Relaxed structures: Na2SVO4F3

One point defect at a time was put into Na2SVO4F3: O vacancy (site 1 of 4); V-on-S antisite; H interstitial. The perfect cell has 44 atoms. Its lattice was held, and the atoms relaxed.

Na2SVO4F3 (P-1), spin-polarized, relaxed in r2SCAN:
{"group": "P-1", "cell": {"a": 6.363, "b": 6.419, "c": 7.332, "alpha": 65.82, "beta": 89.93, "gamma": 86.32}, "sites": [["F", "2i", 0.0838, 0.2166, 0.7419], ["F", "2i", 0.2617, 0.0173, 0.1143], ["F", "2i", 0.2863, 0.4945, 0.423], ["Na", "2i", 0.2905, 0.3172, 0.2024], ["Na", "2i", 0.4664, 0.2237, 0.7092], ["O", "2i", 0.0532, 0.7019, 0.6383], ["O", "2i", 0.129, 0.7256, 0.9493], ["O", "2i", 0.3566, 0.4826, 0.849], ["O", "2i", 0.3618, 0.891, 0.6664], ["S", "2i", 0.2318, 0.7018, 0.7745], ["V", "1a", 0, 0, 0], ["V", "1g", 0, 0.5, 0.5]]}

Na2SVO4F3 (P-1), spin-polarized, relaxed in PBEsol:
{"group": "P-1", "cell": {"a": 6.394, "b": 6.406, "c": 7.385, "alpha": 114.37, "beta": 90.04, "gamma": 93.42}, "sites": [["F", "2i", 0.0621, 0.7722, 0.7406], ["F", "2i", 0.2669, 0.9751, 0.0998], ["F", "2i", 0.2874, 0.5102, 0.4276], ["Na", "2i", 0.2935, 0.6851, 0.205], ["Na", "2i", 0.4671, 0.7715, 0.7173], ["O", "2i", 0.0475, 0.2947, 0.6386], ["O", "2i", 0.1229, 0.2649, 0.9457], ["O", "2i", 0.3524, 0.0921, 0.6614], ["O", "2i", 0.3555, 0.505, 0.8468], ["S", "2i", 0.2262, 0.287, 0.7697], ["V", "1a", 0, 0, 0], ["V", "1g", 0, 0.5, 0.5]]}

A neutral O vacancy (site 1 of 4) in Na2SVO4F3 (P-1), 44-atom cell, spin-polarized, relaxed in r2SCAN:
43
Lattice="0.3665 3.3696 -6.7024 5.9789 -6.3797 0.0088 -6.7465 -6.4345 0.0491" pbc="T T T"
V -0.012 -3.022 -6.645
O -0.752 -1.209 -6.337
F -4.571 -2.911 -6.173
O -0.802 -7.643 -6.14
F 1.69 -2.552 -5.959
O -2.328 -5.826 -5.685
O 3.893 -5.729 -5.628
Na 1.562 -6.873 -5.279
Na 2.077 -0.446 -5.254
S -1.587 -6.927 -5.065
S -1.365 -0.52 -5.139
F 5.847 -3.745 -4.968
Na -2.964 -3.717 -4.77
F -0.522 -3.589 -4.804
Na 3.369 -3.585 -4.843
O -2.497 -7.836 -4.374
O -2.271 -1.418 -4.427
O -0.209 -0.119 -4.283
O -0.546 -6.396 -4.135
F -4.709 -5.021 -3.798
F 1.679 -4.931 -3.824
V -6.548 -4.756 -3.312
V -0.085 -4.599 -3.228
F 4.364 -4.44 -2.839
F -1.873 -4.26 -2.687
O 2.009 -1.746 -2.54
O -0.215 -9.344 -2.337
O 1.82 -8.015 -2.163
Na 2.618 -5.711 -1.812
S 1.133 -2.713 -1.825
Na -3.794 -5.865 -1.738
F -6.177 -5.758 -1.738
F 0.244 -5.69 -1.693
S 0.918 -8.923 -1.463
Na -2.516 -9.005 -1.388
Na -2.089 -2.511 -1.241
O -4.335 -3.705 -0.953
O 2.004 -3.56 -0.95
O 0.224 -1.922 -0.824
F -2.082 -6.885 -0.656
F 4.125 -6.66 -0.519
O 0.287 -8.235 -0.27
V 0 -0.099 -0.075

A neutral O vacancy (site 1 of 4) in Na2SVO4F3 (P-1), 44-atom cell, spin-polarized, relaxed in PBEsol:
43
Lattice="0.3604 3.338 -6.728 6.0237 -6.3831 -0.015 -6.7643 -6.4071 0.0256" pbc="T T T"
V -0.004 -3.03 -6.697
F -4.55 -2.992 -6.319
O -0.69 -1.205 -6.331
O -0.676 -7.684 -6.09
F 1.734 -2.591 -6.078
O -2.311 -5.904 -5.762
O 3.927 -5.755 -5.68
Na 1.582 -6.875 -5.301
Na 2.091 -0.503 -5.246
S -1.543 -6.962 -5.079
F 6.059 -3.865 -5.085
S -1.363 -0.537 -5.149
Na -2.968 -3.777 -4.854
F -0.402 -3.609 -4.88
Na 3.356 -3.624 -4.87
O -2.266 -1.465 -4.459
O -2.446 -7.891 -4.386
O -0.233 -0.107 -4.247
O -0.556 -6.356 -4.122
F -4.704 -5.08 -3.768
F 1.708 -4.975 -3.814
V -6.567 -4.741 -3.354
V -0.065 -4.566 -3.251
F 4.39 -4.386 -2.927
F -1.863 -4.185 -2.766
O 1.989 -1.751 -2.633
O -0.177 -9.361 -2.446
O 1.829 -7.975 -2.22
S 1.114 -2.714 -1.892
Na 2.639 -5.667 -1.779
Na -3.829 -5.852 -1.732
F -6.359 -5.687 -1.721
F 0.171 -5.642 -1.686
Na -2.514 -8.964 -1.455
S 0.931 -8.905 -1.528
Na -2.114 -2.488 -1.276
O 1.667 -10.059 -0.985
O 1.995 -3.507 -0.961
O 0.145 -1.9 -0.972
F -2.09 -6.841 -0.62
F 4.158 -6.643 -0.488
O 0.246 -8.225 -0.359
V 0.002 -0.115 -0.082

A neutral V-on-S antisite in Na2SVO4F3 (P-1), 44-atom cell, spin-polarized, relaxed in r2SCAN:
44
Lattice="0.3665 3.3696 -6.7024 5.9789 -6.3797 0.0088 -6.7465 -6.4345 0.0491" pbc="T T T"
V -0.408 -9.454 -6.586
O -0.762 -1.214 -6.363
O -1.022 -7.521 -6.325
F 1.595 -2.553 -5.867
F -4.7 -2.535 -5.9
O -2.453 -5.707 -5.667
O 3.914 -5.716 -5.654
Na 1.584 -6.772 -5.298
Na 2.017 -0.393 -5.279
S -1.727 -6.868 -5.166
S -1.35 -0.507 -5.156
F -0.696 -3.757 -4.969
Na 3.318 -3.589 -4.806
F 5.754 -3.603 -4.835
Na -3.095 -3.629 -4.747
O -2.611 -7.799 -4.489
O -2.246 -1.39 -4.419
O -0.181 -0.102 -4.32
O -0.618 -6.429 -4.241
F 1.563 -4.974 -3.87
F -4.756 -4.981 -3.796
V -0.241 -4.676 -3.324
V 0.182 1.665 -3.333
F -2.08 -4.575 -2.857
F 4.343 -4.497 -2.843
O 0.039 -3.131 -2.56
O -0.206 -9.378 -2.308
O 2.439 -1.576 -2.331
O 1.852 -8.07 -2.243
Na 2.668 -5.84 -1.934
Na -3.705 -5.827 -1.843
F 0.221 -5.733 -1.754
F -6.198 -5.822 -1.713
S 0.962 -8.944 -1.488
V 1.394 -2.542 -1.512
Na -2.357 -9.089 -1.344
Na -2.004 -2.641 -1.335
O -4.289 -3.718 -0.969
O 2.242 -3.82 -0.92
F -2.031 -6.897 -0.756
F 4.239 -6.798 -0.608
O 0.368 -8.218 -0.299
O 0.613 -1.753 -0.165
V -0.394 -6.408 0.014

A neutral V-on-S antisite in Na2SVO4F3 (P-1), 44-atom cell, spin-polarized, relaxed in PBEsol:
44
Lattice="0.3604 3.338 -6.728 6.0237 -6.3831 -0.015 -6.7643 -6.4071 0.0256" pbc="T T T"
V 6.367 -3.061 -6.698
O -1.021 -7.549 -6.372
O -0.691 -1.201 -6.364
F 1.644 -2.624 -5.999
F -4.73 -2.55 -5.993
O -2.442 -5.725 -5.682
O 3.941 -5.744 -5.712
Na 1.6 -6.785 -5.354
Na 2.022 -0.456 -5.286
S -1.715 -6.903 -5.195
S -1.341 -0.52 -5.179
F -0.57 -3.792 -5.042
F 5.872 -3.642 -4.917
Na -3.107 -3.649 -4.817
Na 3.318 -3.643 -4.834
O -2.605 -7.845 -4.521
O -2.221 -1.437 -4.45
O -0.591 -6.478 -4.271
O -0.197 -0.071 -4.296
F 1.6 -5.027 -3.877
F -4.779 -4.995 -3.824
V -0.232 -4.709 -3.374
V 6.196 -4.723 -3.361
F -2.079 -4.507 -2.905
F 4.373 -4.467 -2.901
O 0.119 -3.151 -2.606
O -0.175 -9.395 -2.411
O 2.455 -1.541 -2.352
O 1.857 -8.031 -2.296
Na -3.677 -5.79 -1.894
Na 2.693 -5.796 -1.921
F 0.115 -5.738 -1.758
F -6.324 -5.754 -1.707
S 0.979 -8.937 -1.55
V 1.409 -2.531 -1.549
Na -2.349 -9.057 -1.366
Na -1.967 -2.629 -1.382
O -4.299 -3.705 -1.008
O 2.261 -3.79 -0.899
F -2.066 -6.848 -0.677
F 4.263 -6.785 -0.601
O 0.335 -8.242 -0.371
O 0.564 -1.699 -0.242
V -0.378 -6.4 -0.01

A neutral H interstitial in Na2SVO4F3 (P-1), 44-atom cell, spin-polarized, relaxed in r2SCAN:
45
Lattice="0.3665 3.3696 -6.7024 5.9789 -6.3797 0.0088 -6.7465 -6.4345 0.0491" pbc="T T T"
V 0.031 -3.044 -6.668
O -1.246 -7.675 -6.401
F 1.828 -2.631 -6.068
O -0.505 -1.054 -6.121
F -4.783 -2.526 -5.816
O -2.449 -5.741 -5.726
O 3.897 -5.721 -5.568
Na 1.526 -6.727 -5.373
Na 2.023 -0.438 -5.43
S -1.75 -6.911 -5.195
F 5.653 -3.734 -5.076
S -1.467 -0.566 -5.121
Na -3.121 -3.732 -4.9
F -0.496 -3.617 -4.904
O -2.389 -1.535 -4.593
Na 3.244 -3.522 -4.55
O -2.648 -7.738 -4.395
O -0.557 -6.503 -4.405
F -4.772 -5.095 -4.004
O -0.503 -0.183 -3.874
F 1.671 -5.011 -3.805
V -0.545 -11.015 -3.33
V -0.196 -4.741 -3.347
H -0.862 -0.499 -2.996
F -2.06 -4.462 -2.894
F 4.4 -4.286 -2.741
O 0.003 -9.236 -2.54
O 2.247 -1.708 -2.376
O 0.154 -2.95 -2.336
O 1.97 -7.92 -2.04
Na -3.674 -5.842 -2.041
Na 2.661 -5.746 -1.771
F 0.12 -5.797 -1.745
F -5.986 -5.641 -1.735
S 1.365 -2.541 -1.561
S 1.026 -8.893 -1.507
Na -2.012 -2.744 -1.363
Na -2.258 -8.915 -1.335
F 4.588 -6.944 -1.327
O -4.237 -3.703 -1.037
O 2.068 -3.709 -1.041
F -2.143 -6.739 -0.595
O 0.863 -1.781 -0.36
O 0.251 -8.343 -0.339
V -6.704 -6.412 -0.045

A neutral H interstitial in Na2SVO4F3 (P-1), 44-atom cell, spin-polarized, relaxed in PBEsol:
45
Lattice="0.3604 3.338 -6.728 6.0237 -6.3831 -0.015 -6.7643 -6.4071 0.0256" pbc="T T T"
V 0.035 -3.064 -6.707
O -1.216 -7.671 -6.437
F 1.867 -2.692 -6.177
F -4.755 -2.529 -5.95
O -0.411 -1.123 -6.015
O -2.468 -5.764 -5.746
O 3.967 -5.794 -5.626
Na 2.036 -0.471 -5.48
Na 1.55 -6.764 -5.425
S -1.737 -6.933 -5.23
F 5.811 -3.8 -5.168
S -1.432 -0.61 -5.067
Na -3.156 -3.754 -4.96
F -0.393 -3.726 -4.97
Na 3.224 -3.557 -4.582
O -2.369 -1.594 -4.564
O -2.616 -7.788 -4.423
O -0.545 -6.491 -4.419
F -4.8 -5.129 -4.017
F 1.68 -5.068 -3.817
O -0.555 -0.16 -3.798
V -0.524 -11 -3.404
V -0.193 -4.768 -3.382
F -2.061 -4.451 -2.952
F 4.456 -4.232 -2.804
H -0.951 -0.428 -2.846
O 0.073 -9.232 -2.686
O 2.219 -1.687 -2.459
O 0.164 -3.017 -2.39
O 1.973 -7.845 -2.101
Na -3.695 -5.807 -2.031
Na 2.687 -5.723 -1.79
F 0.036 -5.718 -1.735
F -6.053 -5.545 -1.741
S 1.034 -8.848 -1.598
S 1.376 -2.548 -1.618
F 4.639 -6.933 -1.499
Na -2.017 -2.745 -1.405
Na -2.247 -8.893 -1.337
O 2.133 -3.692 -1.095
O -4.26 -3.633 -1.053
F -2.157 -6.697 -0.556
O 0.176 -8.303 -0.473
O 0.855 -1.805 -0.418
V -6.71 -6.395 -0.095
